Relaxed surfaces of Si3Te4 (R-3m)

Miller indices refer to the conventional cell with roughly a = 3.9 Å, c = 40.2 Å. A slab's termination, or an adsorbate's site, needn't be the most stable one. Unless it was free, the lattice is the bulk crystal's, which may come from another functional.

A (0001) slab (Si3Te4), relaxed in r2SCAN+rVV10:
7
Lattice="3.9448 0 0 -1.9724 3.4163 0 0 0 24.1529" pbc="T T F"
Te 0 0 7.1
Si 1.972 1.139 8.564
Te 0 2.278 10.438
Si 0 0 12.076
Te 1.972 1.139 13.715
Si 0 2.278 15.588
Te 0 0 17.053
